Relaxed structures from a DFT study of interstitial H in amorphous Ga-Zn oxide (Ga:Zn = 2:1)

They can include metastable forms and reference structures, such as a clean host or a free molecule. Learned potentials proposed many of the starting structures, and made any amorphous part.

A periodic cell (Ga48HO96Zn24, charge +1), relaxed in r2SCAN:
169
Lattice="12.7882 0 0 0 12.7882 0 0 0 12.7882" pbc="T T T"
O 8.488 10.553 0.087
Ga 5.662 3.458 0.19
O 8.913 6.311 0.164
Ga 2.341 7.686 0.172
O 12.578 1.615 0.275
O 5.997 5.327 0.324
O 7.056 2.338 0.626
O 1.034 6.402 0.605
Zn 7.147 6.971 0.627
Zn 5.127 9.084 0.551
O 11.147 11.929 0.588
O 3.685 0.714 0.814
Ga 0.022 12.686 0.944
Ga 11.735 3.151 1.072
O 4.057 7.488 1.121
Zn 2.134 4.807 1.225
O 1.558 9.045 1.257
O 10.907 9.059 1.258
Ga 4.31 11.828 1.338
O 7.985 0.043 1.398
H 1.133 2.565 1.483
O 5.779 10.711 1.525
Zn 9.949 0.279 1.595
Zn 12.579 8.199 1.629
Ga 7.56 11.024 1.602
Ga 9.628 5.83 1.758
O 10.344 2.131 1.857
O 4.912 3.344 1.914
O 0.846 3.397 1.898
O 10.933 4.576 1.975
Ga 7.021 1.385 2.239
Ga 4.006 1.794 2.304
O 7.464 7.851 2.341
O 8.27 4.722 2.421
Zn 6.374 4.565 2.534
Zn 9.326 8.78 2.477
O 5.412 0.605 2.727
O 2.635 5.667 2.844
Zn 2.515 9.534 2.842
O 3.247 11.447 2.791
O 0.417 12.63 2.758
Ga 9.438 3.354 2.893
Ga 4.045 6.846 2.877
O 9.98 7.049 3.084
O 8.404 10.366 3.092
O 5.533 5.99 3.433
O 0.151 7.411 3.429
O 7.898 2.335 3.537
O 10.247 12.463 3.457
O 2.74 1.985 3.61
O 3.891 8.519 3.636
Ga 1.851 12.031 3.831
Zn 0.989 3.027 3.95
Ga 6.907 7.17 3.93
Ga 11.882 0.066 4.092
Ga 1.37 6.168 4.083
O 1.314 10.28 4.142
Ga 11.314 7.379 4.285
O 12.286 1.832 4.429
Ga 8.928 11.559 4.389
Zn 5.546 12.419 4.396
O 7.485 12.718 4.59
O 9.857 3.64 4.733
O 0.422 4.722 4.729
O 10.971 9.167 4.671
O 7.742 6.004 5.12
Ga 12.64 9.938 5.13
Ga 8.182 1.516 5.206
Ga 4.586 9.033 5.242
O 5.194 10.791 5.282
Ga 3.132 1.631 5.436
O 2.581 6.633 5.376
O 6.055 7.94 5.402
O 1.968 0.149 5.457
Ga 9.337 5.27 5.48
O 12.286 11.754 5.541
O 4.879 1.101 5.633
Ga 11.043 2.44 5.605
O 10.986 6.151 5.612
O 9.822 1.102 5.96
O 9.325 11.141 6.105
Zn 3.092 4.985 6.237
O 2.533 3.133 6.254
Ga 12.394 5.096 6.439
O 0.151 8.675 6.433
Zn 6.308 6.256 6.522
Zn 10.121 9.415 6.45
O 7.408 2.403 6.676
O 3.53 9.001 6.784
O 11.829 3.366 6.936
Zn 1.915 7.562 6.956
Ga 5.559 11.148 7.042
Ga 0.785 12.662 6.996
Ga 5.909 1.369 7.146
O 4.847 5.135 7.128
Ga 10.344 12.315 7.243
O 9.045 5.003 7.306
O 1.234 5.482 7.385
O 9.264 7.98 7.424
O 11.929 0.67 7.486
O 6.633 12.505 7.591
O 6.201 9.628 7.805
O 1.102 11.033 7.831
O 3.92 11.641 7.79
O 11.043 10.574 7.933
Ga 8.422 3.403 7.972
Ga 2.749 10.185 8.048
O 1.95 0.981 8.107
Zn 2.022 2.932 8.15
Ga 12.672 9.519 8.081
O 11.623 5.801 8.204
Ga 7.7 8.636 8.189
Ga 9.932 6.423 8.281
Zn 4.895 8.252 8.259
O 6.664 7.098 8.357
O 4.798 1.732 8.552
Ga 11.756 2.236 8.566
O 3.491 7.006 8.736
O 1.511 8.664 8.655
Ga 3.542 0.368 8.79
O 9.855 2.541 8.803
O 9.365 12.496 8.841
Ga 4.314 5.362 8.873
Ga 0.406 5.258 9.027
O 7.202 3.774 9.239
O 0.314 3.403 9.336
O 11.517 8.555 9.286
Zn 7.436 11.877 9.304
O 3.075 4.071 9.369
O 8.38 9.884 9.428
Ga 10.263 9.926 9.622
Zn 7.184 5.671 9.701
O 3.739 9.638 9.672
Ga 9.205 1.203 9.908
O 9.057 6.307 9.922
Zn 6.068 2.374 9.954
Ga 2.632 8.059 10.06
O 11.987 1.282 10.23
O 7.363 0.951 10.326
O 5.362 5.512 10.397
O 0.897 6.204 10.476
O 3.68 12.502 10.503
Zn 12.591 8.07 10.725
Ga 4.536 10.884 10.833
O 6.372 10.913 10.784
O 11.038 10.812 11.041
Ga 3.269 3.482 11.09
Ga 0.17 2.436 11.255
O 1.993 2.229 11.391
O 9.447 8.809 11.412
Ga 7.651 9.615 11.414
Zn 11.212 12.693 11.359
O 4.931 2.754 11.469
Ga 9.733 7.01 11.492
O 3.531 7.395 11.539
O 1.432 8.748 11.453
O 9.662 1.038 11.67
O 11.5 6.952 11.93
Zn 2.646 0.507 11.957
Ga 0.013 5.684 12.034
Ga 4.633 6.028 12.032
O 12.256 3.957 12.16
O 6.508 8.345 12.173
Zn 7.852 0.989 12.274
O 3.289 4.72 12.468
Zn 1.796 10.335 12.487
O 1.222 12.084 12.523
O 3.845 10.582 12.598
Ga 10.365 10.179 12.687

A periodic cell (Ga48HO96Zn24, charge +1), relaxed in HSE06:
169
Lattice="12.7882 0 0 0 12.7882 0 0 0 12.7882" pbc="T T T"
O 8.482 10.561 0.09
Ga 5.663 3.467 0.193
O 8.911 6.308 0.165
Ga 2.335 7.679 0.174
O 12.586 1.62 0.28
O 5.981 5.333 0.311
Zn 5.124 9.091 0.542
O 7.055 2.348 0.628
O 1.047 6.381 0.583
Zn 7.141 6.969 0.622
O 11.15 11.944 0.589
O 3.693 0.712 0.819
Ga 0.024 12.692 0.95
Ga 11.715 3.149 1.059
O 4.031 7.531 1.143
Zn 2.134 4.81 1.226
O 1.551 9.043 1.255
O 10.901 9.087 1.261
Ga 4.305 11.827 1.339
O 7.984 0.05 1.399
H 1.094 2.574 1.442
O 5.778 10.724 1.519
Zn 9.949 0.273 1.616
Ga 7.556 11.036 1.601
Zn 12.572 8.252 1.662
Ga 9.609 5.827 1.76
O 10.338 2.13 1.854
O 4.926 3.33 1.918
O 0.835 3.398 1.881
O 10.905 4.565 1.963
Ga 7.017 1.389 2.232
Ga 4.011 1.788 2.309
O 7.47 7.839 2.345
O 8.259 4.716 2.427
Zn 9.315 8.781 2.467
Zn 6.365 4.548 2.57
O 5.418 0.609 2.732
O 2.634 5.678 2.844
Zn 2.522 9.535 2.838
O 3.237 11.45 2.785
O 0.415 12.632 2.761
Ga 9.435 3.353 2.886
Ga 4.038 6.859 2.877
O 9.989 7.053 3.067
O 8.402 10.377 3.088
O 5.528 6.001 3.422
O 0.142 7.401 3.432
O 7.899 2.326 3.534
O 10.255 12.455 3.469
O 2.748 1.998 3.608
O 3.874 8.514 3.664
Ga 1.842 12.021 3.831
Zn 0.971 3.02 3.92
Ga 6.907 7.165 3.928
Ga 11.888 0.061 4.099
Ga 1.367 6.165 4.081
O 1.294 10.276 4.118
Ga 11.306 7.367 4.281
O 12.279 1.826 4.431
Ga 8.93 11.558 4.391
Zn 5.558 12.425 4.407
O 7.494 12.717 4.601
O 9.85 3.634 4.727
O 0.429 4.716 4.725
O 10.988 9.148 4.692
O 7.746 6.002 5.114
Ga 12.647 9.934 5.138
Ga 8.187 1.516 5.202
Ga 4.597 9.035 5.248
O 5.197 10.791 5.29
O 1.968 0.149 5.447
Ga 3.128 1.633 5.428
O 2.56 6.627 5.383
O 6.06 7.939 5.394
Ga 9.334 5.258 5.479
O 12.306 11.749 5.537
O 4.871 1.1 5.636
Ga 11.039 2.438 5.6
O 10.983 6.131 5.597
O 9.822 1.105 5.96
O 9.344 11.142 6.1
Zn 3.096 4.98 6.225
O 2.547 3.129 6.258
Ga 12.394 5.085 6.43
Zn 6.313 6.261 6.521
O 0.17 8.698 6.453
Zn 10.132 9.415 6.463
O 7.406 2.392 6.672
O 3.548 9.001 6.794
O 11.821 3.362 6.929
Zn 1.914 7.566 6.965
Ga 5.561 11.139 7.048
Ga 0.792 12.661 6.996
Ga 5.908 1.36 7.14
O 4.842 5.148 7.126
Ga 10.344 12.316 7.248
O 9.034 4.995 7.301
O 1.215 5.479 7.388
O 9.269 7.978 7.437
O 11.932 0.665 7.483
O 6.626 12.499 7.589
O 6.219 9.625 7.8
O 1.117 11.041 7.841
O 3.928 11.633 7.8
O 11.048 10.581 7.936
Ga 8.42 3.393 7.965
O 1.961 0.976 8.099
Zn 2.022 2.93 8.147
Ga 12.69 9.54 8.095
Ga 2.758 10.18 8.054
O 11.605 5.799 8.195
Ga 7.709 8.634 8.2
Ga 9.916 6.408 8.28
Zn 4.906 8.254 8.266
O 6.673 7.101 8.357
O 4.808 1.715 8.551
Ga 11.752 2.229 8.561
O 1.531 8.68 8.668
Ga 3.546 0.363 8.787
O 9.852 2.534 8.791
O 3.497 7.011 8.75
O 9.364 12.502 8.839
Ga 4.302 5.361 8.866
Ga 0.378 5.249 9.019
O 7.212 3.764 9.235
O 0.305 3.398 9.324
O 11.547 8.595 9.303
Zn 7.438 11.884 9.303
O 3.085 4.059 9.37
O 8.393 9.872 9.438
Ga 10.272 9.938 9.623
Zn 7.188 5.66 9.693
O 3.757 9.642 9.68
Ga 9.202 1.208 9.902
O 9.06 6.309 9.927
Zn 6.067 2.37 9.955
Ga 2.659 8.076 10.07
O 11.99 1.284 10.227
O 7.37 0.955 10.327
O 5.362 5.505 10.376
O 0.866 6.182 10.472
O 3.68 12.503 10.499
Zn 12.61 8.04 10.721
Ga 4.546 10.897 10.833
O 6.377 10.912 10.777
O 11.011 10.829 11.048
Ga 3.271 3.471 11.089
Ga 0.168 2.435 11.251
O 1.988 2.227 11.387
O 9.442 8.809 11.43
Ga 7.655 9.62 11.419
Zn 11.205 12.708 11.369
O 4.937 2.763 11.473
Ga 9.73 7.014 11.498
O 1.45 8.74 11.455
O 3.535 7.38 11.55
O 9.667 1.07 11.658
O 11.495 6.947 11.928
Zn 2.644 0.505 11.961
Ga 12.786 5.675 12.036
Ga 4.627 6.002 12.002
O 12.242 3.949 12.154
O 6.514 8.358 12.178
Zn 7.866 1.014 12.275
O 3.296 4.702 12.466
Zn 1.803 10.334 12.488
O 1.223 12.082 12.539
O 3.851 10.595 12.593
Ga 10.353 10.19 12.686

A periodic cell (Ga48HO96Zn24, charge -1), relaxed in r2SCAN:
169
Lattice="12.7882 0 0 0 12.7882 0 0 0 12.7882" pbc="T T T"
O 12.449 1.543 0.1
O 8.881 6.172 0.068
Ga 2.353 7.703 0.144
O 8.518 10.648 0.064
Ga 5.693 3.573 0.255
O 5.998 5.394 0.264
O 11.828 9.278 0.286
O 0.977 6.469 0.525
Zn 5.134 9.106 0.501
O 7.124 2.468 0.616
Zn 7.179 6.923 0.679
O 11.113 11.997 0.671
O 3.68 0.703 0.762
Ga 0.044 12.705 0.942
O 4.152 7.426 1.014
Ga 11.967 3.17 1.079
Zn 1.975 4.754 1.201
O 1.691 8.989 1.34
Ga 4.313 11.827 1.304
O 7.973 0.155 1.376
O 5.806 10.735 1.462
Ga 7.569 11.128 1.544
Zn 9.928 0.393 1.605
Ga 9.794 5.913 1.605
Zn 12.57 8.078 1.611
O 10.444 2.201 1.864
O 0.854 3.378 1.857
O 5.013 3.286 1.981
O 11.035 4.613 1.96
Ga 6.937 1.467 2.194
Ga 3.971 1.793 2.247
O 10.573 7.44 2.3
O 7.507 7.715 2.455
O 8.513 4.953 2.62
O 5.386 0.565 2.67
O 2.612 5.767 2.729
O 0.493 12.56 2.747
Ga 4.133 6.774 2.769
O 3.279 11.43 2.768
Ga 9.637 3.49 2.861
Zn 2.593 9.501 2.931
Zn 6.611 4.301 2.964
Zn 9.083 8.731 2.96
O 8.396 10.515 3.048
O 5.562 5.84 3.387
O 7.648 2.604 3.463
O 10.253 12.587 3.455
O 2.781 2 3.608
O 0.175 7.46 3.569
O 4.061 8.459 3.566
H 11.732 9.894 3.589
Zn 0.968 3.011 3.727
Ga 1.936 12.003 3.88
Ga 11.934 0.095 4.011
Ga 6.901 6.99 4.003
Ga 1.431 6.183 4.069
Ga 11.21 7.296 4.13
O 12.298 1.852 4.409
O 1.623 10.252 4.436
Ga 8.92 11.697 4.373
Zn 5.622 12.444 4.376
O 7.541 0.148 4.495
O 0.581 4.679 4.704
O 9.798 8.293 4.687
O 9.706 3.367 4.8
Ga 12.639 10.043 4.864
Ga 8.228 1.777 5.12
O 7.622 5.72 5.167
Ga 4.686 8.99 5.206
O 5.309 10.765 5.231
O 10.97 5.847 5.28
O 2.715 6.581 5.335
Ga 3.171 1.649 5.408
O 6.126 7.866 5.435
O 2.025 0.18 5.462
Ga 9.29 5.108 5.484
O 12.378 11.841 5.465
O 4.919 1.098 5.603
Ga 11.115 2.24 5.725
O 9.742 1.044 5.984
O 9.39 11.074 5.997
Zn 3.152 4.896 6.161
O 2.638 3.09 6.346
Ga 12.418 5.059 6.304
O 12.201 8.918 6.261
Zn 10.165 9.294 6.308
Zn 6.315 6.251 6.632
O 7.384 2.463 6.668
O 3.646 8.97 6.755
O 11.752 3.428 6.921
Ga 0.767 12.667 6.939
Zn 2.252 7.352 7.038
Ga 5.551 11.123 7.017
Ga 5.932 1.351 7.125
O 4.856 5.111 7.155
Ga 10.257 12.336 7.177
O 11.911 0.806 7.34
O 9.047 4.991 7.323
O 1.233 5.466 7.293
O 9.288 8.02 7.563
O 6.632 12.481 7.561
O 1.091 11.01 7.743
O 3.899 11.61 7.727
O 6.221 9.651 7.846
O 11.057 10.781 7.922
Ga 8.373 3.418 8.004
Ga 12.6 9.56 8
Ga 2.722 10.132 7.961
O 1.909 0.948 8.127
O 11.63 5.95 8.054
Zn 2.029 2.902 8.206
Ga 9.899 6.418 8.289
Ga 7.715 8.662 8.255
O 6.63 7.142 8.43
Zn 4.882 8.309 8.422
O 1.45 8.583 8.387
O 4.808 1.67 8.541
Ga 11.74 2.301 8.551
O 3.439 6.975 8.699
Ga 3.519 0.325 8.755
O 9.817 2.538 8.771
O 9.266 12.506 8.778
Ga 4.29 5.338 8.887
Ga 0.371 5.355 8.92
O 0.298 3.499 9.277
O 7.147 3.766 9.268
Zn 7.34 11.848 9.33
O 3.128 4.006 9.392
O 11.597 8.881 9.457
O 8.385 9.921 9.5
Ga 10.263 10.228 9.516
O 3.637 9.574 9.609
Zn 7.126 5.668 9.764
Ga 9.155 1.186 9.864
O 8.992 6.261 9.896
Zn 6.007 2.353 9.984
Ga 2.334 7.891 10.009
O 12.013 1.345 10.151
O 7.315 0.919 10.328
O 1.113 6.205 10.33
O 5.309 5.557 10.408
O 3.654 12.449 10.464
Ga 4.447 10.798 10.799
O 6.295 10.832 10.777
O 10.776 11.144 10.999
Ga 3.287 3.493 11.145
Ga 0.214 2.481 11.192
Zn 12.23 8.606 11.245
O 2.025 2.19 11.284
Ga 9.68 6.99 11.44
O 1.378 8.768 11.421
Ga 7.686 9.617 11.441
Zn 11.212 0.165 11.499
O 4.957 2.795 11.544
O 3.468 7.421 11.46
O 9.431 8.784 11.542
O 9.625 1.254 11.621
O 11.463 6.784 11.569
Ga 0.113 5.755 11.844
Zn 2.626 0.476 11.919
O 12.428 4.005 12.122
Ga 4.583 6.097 12.065
O 6.571 8.343 12.238
Zn 7.843 1.117 12.254
O 3.253 4.751 12.495
O 1.222 12.064 12.528
Zn 1.7 10.286 12.596
Ga 10.394 10.319 12.623
O 3.819 10.551 12.59

A periodic cell (Ga48HO96Zn24, charge -1), relaxed in HSE06:
169
Lattice="12.7882 0 0 0 12.7882 0 0 0 12.7882" pbc="T T T"
O 12.453 1.543 0.097
O 8.88 6.19 0.068
Ga 2.347 7.697 0.145
O 8.523 10.628 0.08
Ga 5.695 3.571 0.252
O 5.986 5.392 0.258
O 11.805 9.274 0.291
O 0.974 6.466 0.512
Zn 5.136 9.108 0.495
O 7.121 2.465 0.612
Zn 7.172 6.924 0.674
O 11.122 12.004 0.667
O 3.701 0.701 0.765
Ga 0.047 12.709 0.943
O 4.144 7.432 1.017
Ga 11.96 3.167 1.07
Zn 1.964 4.763 1.203
O 1.692 8.986 1.336
Ga 4.316 11.824 1.306
O 7.975 0.153 1.373
O 5.811 10.743 1.459
Ga 7.572 11.128 1.55
Zn 9.933 0.386 1.62
Ga 9.779 5.908 1.604
Zn 12.567 8.093 1.622
O 10.448 2.196 1.867
O 0.837 3.388 1.854
O 11.012 4.603 1.936
O 5.029 3.271 1.977
Ga 6.94 1.466 2.185
Ga 3.986 1.784 2.253
O 10.561 7.422 2.312
O 7.503 7.7 2.465
O 8.502 4.934 2.603
O 5.399 0.565 2.676
O 2.603 5.779 2.731
O 0.492 12.566 2.748
Ga 4.125 6.778 2.767
O 3.27 11.437 2.759
Ga 9.632 3.484 2.852
Zn 2.597 9.507 2.928
Zn 6.606 4.292 2.963
Zn 9.069 8.722 2.981
O 8.397 10.517 3.051
O 5.548 5.834 3.383
O 7.656 2.585 3.462
O 10.265 12.571 3.461
O 2.794 2.011 3.602
O 0.168 7.455 3.575
O 4.051 8.453 3.577
H 11.728 9.892 3.605
Zn 0.958 3.014 3.719
Ga 1.931 12.002 3.878
Ga 11.94 0.094 4.016
Ga 6.882 6.978 4.002
Ga 1.425 6.184 4.074
Ga 11.205 7.289 4.126
O 12.295 1.849 4.41
O 1.619 10.256 4.426
Ga 8.931 11.69 4.378
Zn 5.635 12.445 4.388
O 7.553 0.135 4.51
O 0.576 4.683 4.703
O 9.817 8.302 4.693
O 9.706 3.374 4.788
Ga 12.646 10.047 4.878
Ga 8.23 1.765 5.12
O 7.628 5.724 5.16
Ga 4.682 8.988 5.21
O 5.303 10.76 5.238
O 10.965 5.845 5.279
O 2.7 6.579 5.341
Ga 3.173 1.652 5.4
O 6.114 7.857 5.428
O 2.028 0.186 5.452
Ga 9.289 5.104 5.481
O 12.398 11.847 5.464
O 4.915 1.097 5.605
Ga 11.11 2.251 5.711
O 9.75 1.05 5.977
O 9.417 11.081 5.997
Zn 3.17 4.898 6.153
O 2.65 3.092 6.338
Ga 12.412 5.056 6.301
O 12.212 8.939 6.281
Zn 10.176 9.292 6.321
Zn 6.32 6.256 6.635
O 7.387 2.448 6.667
O 3.647 8.972 6.761
O 11.751 3.423 6.912
Ga 0.774 12.67 6.939
Zn 2.247 7.353 7.047
Ga 5.544 11.111 7.021
Ga 5.933 1.34 7.121
O 4.854 5.123 7.163
Ga 10.265 12.341 7.184
O 11.916 0.802 7.344
O 9.036 4.989 7.316
O 1.213 5.476 7.292
O 9.285 8.019 7.574
O 6.619 12.471 7.558
O 3.9 11.601 7.737
O 6.226 9.644 7.839
O 1.101 11.018 7.751
O 11.057 10.79 7.941
Ga 8.372 3.414 7.997
Ga 12.607 9.583 8.014
Ga 2.725 10.127 7.972
O 1.922 0.948 8.118
O 11.611 5.935 8.057
Zn 2.033 2.905 8.196
Ga 9.887 6.41 8.288
Ga 7.716 8.664 8.262
O 6.633 7.146 8.433
Zn 4.881 8.313 8.432
O 1.457 8.598 8.399
O 4.815 1.656 8.537
Ga 11.739 2.299 8.544
O 3.433 6.976 8.706
Ga 3.523 0.319 8.752
O 9.817 2.542 8.764
O 9.261 12.527 8.768
Ga 4.282 5.342 8.889
Ga 0.355 5.351 8.914
O 0.297 3.497 9.262
O 7.15 3.763 9.258
Zn 7.351 11.856 9.323
O 3.134 4.002 9.393
O 11.613 8.902 9.468
O 8.388 9.925 9.497
Ga 10.265 10.222 9.527
O 3.647 9.576 9.616
Zn 7.125 5.662 9.759
Ga 9.155 1.198 9.857
O 8.992 6.259 9.898
Zn 6.006 2.351 9.979
Ga 2.329 7.886 10.013
O 12.014 1.354 10.147
O 7.322 0.927 10.327
O 1.094 6.202 10.321
O 5.303 5.562 10.403
O 3.654 12.448 10.46
Ga 4.457 10.805 10.795
O 6.302 10.833 10.774
O 10.757 11.156 11.002
Ga 3.286 3.489 11.144
Ga 0.215 2.481 11.189
O 2.023 2.192 11.287
Zn 12.232 8.6 11.257
Ga 9.678 6.996 11.436
O 1.382 8.766 11.425
Ga 7.689 9.623 11.444
Zn 11.212 0.176 11.499
O 4.958 2.806 11.54
O 3.457 7.407 11.465
O 9.43 8.789 11.521
O 9.629 1.269 11.606
O 11.457 6.781 11.567
Ga 0.104 5.753 11.838
Zn 2.632 0.478 11.923
O 12.43 4.003 12.114
Ga 4.571 6.083 12.058
O 6.577 8.354 12.239
Zn 7.856 1.126 12.25
O 3.25 4.742 12.493
O 1.234 12.064 12.547
Zn 1.723 10.286 12.592
Ga 10.395 10.331 12.621
O 3.831 10.557 12.585

A periodic cell (Ga48O96Zn24), relaxed in r2SCAN:
168
Lattice="12.7882 0 0 0 12.7882 0 0 0 12.7882" pbc="T T T"
O 8.851 6.15 0.035
O 12.436 1.525 0.071
O 8.489 10.654 0.077
Ga 5.714 3.555 0.225
Ga 2.352 7.684 0.155
O 5.988 5.378 0.271
O 11.788 9.271 0.34
O 0.979 6.446 0.521
Zn 5.106 9.085 0.516
O 7.142 2.448 0.582
O 3.69 0.698 0.742
Zn 7.175 6.914 0.672
O 11.088 11.983 0.667
Ga 0.013 12.69 0.919
O 4.136 7.398 1.025
Ga 11.952 3.133 1.065
Zn 1.967 4.716 1.179
O 1.684 8.982 1.317
Ga 4.302 11.814 1.277
O 7.949 0.136 1.376
O 5.777 10.715 1.462
Zn 9.896 0.35 1.624
Ga 9.769 5.874 1.566
Zn 12.577 8.007 1.566
Ga 7.539 11.113 1.568
O 0.836 3.354 1.849
O 10.471 2.134 1.913
O 10.993 4.56 1.902
O 5.058 3.249 1.969
Ga 6.926 1.469 2.169
Ga 3.981 1.777 2.232
O 10.547 7.365 2.315
O 7.53 7.702 2.456
O 8.473 4.908 2.567
O 5.388 0.554 2.667
O 2.616 5.69 2.728
O 3.254 11.427 2.736
O 0.438 12.582 2.726
Ga 9.601 3.45 2.826
Ga 4.102 6.746 2.779
Zn 6.606 4.298 2.905
Zn 9.105 8.721 2.94
Zn 2.565 9.495 2.911
O 8.298 10.472 3.091
O 5.543 5.822 3.392
O 10.226 12.47 3.45
O 7.695 2.553 3.458
O 0.236 7.46 3.497
O 2.766 1.952 3.577
O 4.008 8.439 3.569
Zn 0.927 2.999 3.715
Ga 1.916 12.085 3.786
Ga 11.883 0.065 4.005
Ga 1.428 6.147 4.047
Ga 6.857 6.996 3.979
Ga 11.294 7.361 4.098
O 1.512 10.325 4.309
O 12.304 1.81 4.424
Ga 8.895 11.623 4.409
Zn 5.608 12.421 4.361
O 7.522 0.085 4.548
O 10.239 8.772 4.492
O 0.51 4.683 4.687
O 9.745 3.434 4.759
Ga 8.216 1.709 5.119
O 7.664 5.804 5.16
Ga 4.654 8.979 5.197
O 5.252 10.757 5.232
O 10.94 5.991 5.31
O 2.711 6.546 5.315
O 1.978 0.198 5.423
Ga 3.168 1.645 5.382
O 6.099 7.872 5.42
Ga 9.304 5.132 5.465
O 12.249 11.853 5.51
O 4.902 1.073 5.603
Ga 0.326 10.224 5.63
Ga 11.087 2.325 5.656
O 9.779 1.065 5.954
Zn 3.176 4.874 6.139
O 9.359 11.094 6.075
O 2.623 3.076 6.332
Ga 12.391 5.106 6.301
Zn 10.22 9.343 6.317
O 12.308 8.772 6.354
Zn 6.321 6.26 6.619
O 7.385 2.443 6.652
O 3.577 8.935 6.727
O 11.744 3.447 6.904
Ga 0.793 12.763 6.944
Zn 2.257 7.31 7.044
Ga 5.546 11.119 7.006
Ga 5.932 1.339 7.114
O 4.86 5.12 7.147
Ga 10.346 12.328 7.152
O 9.062 4.979 7.304
O 1.221 5.493 7.285
O 1.12 10.91 7.334
O 11.932 0.787 7.388
O 9.267 8.011 7.448
O 6.626 12.468 7.568
O 3.887 11.597 7.731
O 6.196 9.633 7.824
Ga 2.736 10.107 7.947
O 11.147 10.695 7.918
Ga 8.373 3.41 7.985
O 11.63 5.982 8.051
O 1.925 0.924 8.151
Zn 2.033 2.898 8.2
Ga 7.718 8.665 8.213
Ga 12.501 9.298 8.154
Ga 9.886 6.434 8.255
O 6.636 7.143 8.415
Zn 4.887 8.29 8.444
O 4.814 1.671 8.534
Ga 11.724 2.312 8.537
O 1.434 8.615 8.459
O 9.803 2.494 8.736
O 3.423 6.974 8.703
Ga 3.555 0.318 8.766
O 9.371 12.416 8.793
Ga 0.365 5.342 8.912
Ga 4.294 5.335 8.881
O 0.302 3.49 9.247
O 7.151 3.769 9.25
Zn 7.334 11.813 9.32
O 3.126 4.007 9.379
O 11.429 8.779 9.548
O 8.373 9.908 9.476
Ga 10.22 10.309 9.504
O 3.63 9.565 9.602
Ga 9.18 1.135 9.839
Zn 7.131 5.669 9.754
O 8.989 6.297 9.864
Zn 6.037 2.34 9.97
Ga 2.325 7.868 10.039
O 11.998 1.349 10.137
O 7.334 0.88 10.28
O 1.084 6.205 10.325
O 5.31 5.569 10.4
O 3.653 12.433 10.466
Ga 4.444 10.781 10.8
O 6.29 10.809 10.774
O 10.818 11.115 11.011
Ga 3.294 3.476 11.129
Ga 0.215 2.466 11.178
O 2.028 2.174 11.251
Zn 12.19 8.593 11.316
Ga 9.667 6.994 11.427
O 1.343 8.755 11.419
Zn 11.215 0.157 11.498
O 4.968 2.783 11.518
O 3.464 7.416 11.471
Ga 7.655 9.6 11.468
O 9.62 1.225 11.601
O 9.385 8.779 11.586
O 11.439 6.772 11.667
Ga 0.099 5.736 11.844
Zn 2.613 0.467 11.915
O 12.437 3.985 12.107
Ga 4.581 6.083 12.067
Zn 7.846 1.071 12.234
O 6.534 8.324 12.245
O 3.252 4.731 12.48
O 1.215 12.053 12.526
Zn 1.696 10.274 12.584
Ga 10.362 10.308 12.634
O 3.804 10.535 12.579
